Relaxed point defects in Ca3Ga2V3O12 (Ia-3d)

Each is one defect in a periodic cell, named by the atoms that it adds and removes. Nearby atoms may have rearranged, and its site needn't be the most stable one. Unless it was free, the lattice is the bulk crystal's, which may come from another functional.

One Ga vacancy (Ca12Ga7O48V12, net moment 9 μB), relaxed in r2SCAN:
79
Lattice="6.1793 6.1793 -6.1793 6.1793 6.1793 6.1793 6.1793 -6.1793 6.1793" pbc="T T T"
O 7.408 3.685 -3.492
Ga 3.151 3.117 -3.097
Ca 7.667 6.141 -3.126
Ga 9.21 3.088 -3.048
O 9.654 4.938 -2.484
O 5.774 5.52 -1.831
Ca 6.171 3.092 -1.528
O 8.594 2.748 -1.229
O 3.673 3.433 -1.221
O 9.83 8.873 -1.245
O 8.03 6.586 -0.595
O 11.743 4.345 -0.465
Ga 6.25 0.017 0.023
Ca 3.041 1.504 0.008
V 9.266 1.557 -0.034
Ca 9.239 4.649 -0.028
V 9.264 7.741 0.003
O 5.555 1.849 0.415
O 6.776 4.33 0.437
O 11.573 10.273 0.446
O 10.501 6.573 0.603
O 2.044 -0.562 0.693
O 8.025 0.404 0.679
O 9.875 2.731 1.224
Ca 12.327 3.028 1.517
V 6.172 3.083 1.572
V 12.315 9.25 1.557
O 12.761 5.575 1.849
O 5.767 -0.621 1.864
O 11.915 0.764 2.066
O 8.856 4.975 2.44
O 9.648 -1.228 2.523
O 3.443 1.217 2.471
O 7.417 2.52 2.738
O 4.935 3.681 2.719
O 11.109 8.578 2.759
V 7.738 6.168 3.027
V 4.612 0.008 3.09
Ca 7.716 0.046 3.085
V 10.797 0.05 3.107
Ga 9.293 3.052 3.061
Ga 15.429 3.078 3.081
Ca 10.839 6.183 3.069
V 13.923 6.184 3.084
O 7.401 -2.451 3.51
O 13.58 2.504 3.477
O 11.107 3.721 3.476
O 15.049 4.933 3.648
O 8.804 7.375 3.702
O 9.609 1.267 3.773
O 6.738 5.468 4.133
O 5.77 0.623 4.312
O 12.767 6.769 4.328
V 6.193 -3.021 4.615
V 12.355 3.092 4.622
Ca 6.166 3.127 4.686
O 8.701 3.573 4.975
O 16.462 6.619 5.397
O 6.866 -4.143 5.621
O 8.034 -0.428 5.571
O 10.523 5.735 5.57
O 11.746 1.864 5.796
O 12.965 4.314 5.784
Ga 12.328 -0.012 6.129
V 9.27 -1.571 6.187
Ga 6.198 0.064 6.19
Ca 9.255 1.525 6.19
V 9.35 4.616 6.204
Ca 15.501 4.677 6.214
O 6.853 1.847 6.558
O 10.494 -0.405 6.809
O 8.649 -2.733 7.399
O 14.83 2.697 7.45
O 9.927 3.502 7.415
Ca 12.395 3.104 7.709
O 12.799 0.63 8.035
O 8.919 1.249 8.67
Ca 10.838 -0.014 9.336
O 11.156 2.511 9.715
